Relaxed structures: Rb2NbBr4I2

In Rb2NbBr4I2, every Rb atom was replaced by Na, K, Cs or Tl. Each began in the structure of Rb2NbBr4I2, and the atoms and the lattice relaxed within its symmetry.

Rb2NbBr4I2 (I4/mmm), relaxed in PBEsol (VASP):
{"group": "I4/mmm", "cell": {"a": 7.542, "c": 10.906}, "sites": [["Br", "8h", 0.2393, 0.2393, 0], ["I", "4e", 0, 0, 0.2553], ["Nb", "2a", 0, 0, 0], ["Rb", "4d", 0, 0.5, 0.25]]}

Rb2NbBr4I2 (I4/mmm), relaxed in SOGGA (VASP):
{"group": "I4/mmm", "cell": {"a": 7.511, "c": 10.844}, "sites": [["Br", "8h", 0.2397, 0.2397, 0], ["I", "4e", 0, 0, 0.2558], ["Nb", "2a", 0, 0, 0], ["Rb", "4d", 0, 0.5, 0.25]]}

Na2NbBr4I2 (I4/mmm), unstable to distortion according to a learned potential, relaxed in PBEsol (VASP):
{"group": "I4/mmm", "cell": {"a": 7.092, "c": 11.359}, "sites": [["Br", "8h", 0.2484, 0.2484, 0.5], ["I", "4e", 0, 0, 0.2468], ["Na", "4d", 0, 0.5, 0.25], ["Nb", "2a", 0, 0, 0]]}

Na2NbBr4I2 (I4/mmm), unstable to distortion according to a learned potential, relaxed in SOGGA (VASP):
{"group": "I4/mmm", "cell": {"a": 7.061, "c": 11.285}, "sites": [["Br", "8h", 0.2479, 0.2479, 0.5], ["I", "4e", 0, 0, 0.2474], ["Na", "4d", 0, 0.5, 0.25], ["Nb", "2a", 0, 0, 0]]}

K2NbBr4I2 (I4/mmm), unstable to distortion according to a learned potential, relaxed in PBEsol (VASP):
{"group": "I4/mmm", "cell": {"a": 7.378, "c": 11.053}, "sites": [["Br", "8h", 0.2439, 0.2439, 0], ["I", "4e", 0, 0, 0.2523], ["K", "4d", 0, 0.5, 0.25], ["Nb", "2a", 0, 0, 0]]}

K2NbBr4I2 (I4/mmm), unstable to distortion according to a learned potential, relaxed in SOGGA (VASP):
{"group": "I4/mmm", "cell": {"a": 7.35, "c": 10.983}, "sites": [["Br", "8h", 0.2442, 0.2442, 0], ["I", "4e", 0, 0, 0.2529], ["K", "4d", 0, 0.5, 0.25], ["Nb", "2a", 0, 0, 0]]}

Cs2NbBr4I2 (I4/mmm), relaxed in r2SCAN (VASP):
{"group": "I4/mmm", "cell": {"a": 7.941, "c": 11.031}, "sites": [["Br", "8h", 0.2296, 0.2296, 0], ["Cs", "4d", 0, 0.5, 0.25], ["I", "4e", 0, 0, 0.2551], ["Nb", "2a", 0, 0, 0]]}

Cs2NbBr4I2 (I4/mmm), relaxed in PBEsol (VASP):
{"group": "I4/mmm", "cell": {"a": 7.775, "c": 10.749}, "sites": [["Br", "8h", 0.2328, 0.2328, 0], ["Cs", "4d", 0, 0.5, 0.25], ["I", "4e", 0, 0, 0.2588], ["Nb", "2a", 0, 0, 0]]}

Cs2NbBr4I2 (I4/mmm), relaxed in SOGGA (VASP):
{"group": "I4/mmm", "cell": {"a": 7.733, "c": 10.695}, "sites": [["Br", "8h", 0.2334, 0.2334, 0], ["Cs", "4d", 0, 0.5, 0.25], ["I", "4e", 0, 0, 0.2592], ["Nb", "2a", 0, 0, 0]]}

Tl2NbBr4I2 (I4/mmm), unstable to distortion according to a learned potential, relaxed in PBEsol (VASP):
{"group": "I4/mmm", "cell": {"a": 7.217, "c": 11.065}, "sites": [["Br", "8h", 0.2481, 0.2481, 0], ["I", "4e", 0, 0, 0.2509], ["Nb", "2a", 0, 0, 0], ["Tl", "4d", 0, 0.5, 0.25]]}

Tl2NbBr4I2 (I4/mmm), unstable to distortion according to a learned potential, relaxed in SOGGA (VASP):
{"group": "I4/mmm", "cell": {"a": 7.171, "c": 10.974}, "sites": [["Br", "8h", 0.2489, 0.2489, 0], ["I", "4e", 0, 0, 0.2518], ["Nb", "2a", 0, 0, 0], ["Tl", "4d", 0, 0.5, 0.25]]}

Cs2NbBr4I2 (I4/mmm), held on the lattice of Rb2NbBr4I2, relaxed in r2SCAN (VASP):
{"group": "I4/mmm", "cell": {"a": 7.665, "c": 11.181}, "sites": [["Br", "8h", 0.2371, 0.2371, 0], ["Cs", "4d", 0, 0.5, 0.25], ["I", "4e", 0, 0, 0.2514], ["Nb", "2a", 0, 0, 0]]}

Cs2NbBr4I2 (I4/mmm), held on the lattice of Rb2NbBr4I2, relaxed in PBEsol (VASP):
{"group": "I4/mmm", "cell": {"a": 7.542, "c": 10.906}, "sites": [["Br", "8h", 0.2393, 0.2393, 0], ["Cs", "4d", 0, 0.5, 0.25], ["I", "4e", 0, 0, 0.255], ["Nb", "2a", 0, 0, 0]]}

Cs2NbBr4I2 (I4/mmm), held on the lattice of Rb2NbBr4I2, relaxed in SOGGA (VASP):
{"group": "I4/mmm", "cell": {"a": 7.511, "c": 10.843}, "sites": [["Br", "8h", 0.2397, 0.2397, 0], ["Cs", "4d", 0, 0.5, 0.25], ["I", "4e", 0, 0, 0.2556], ["Nb", "2a", 0, 0, 0]]}
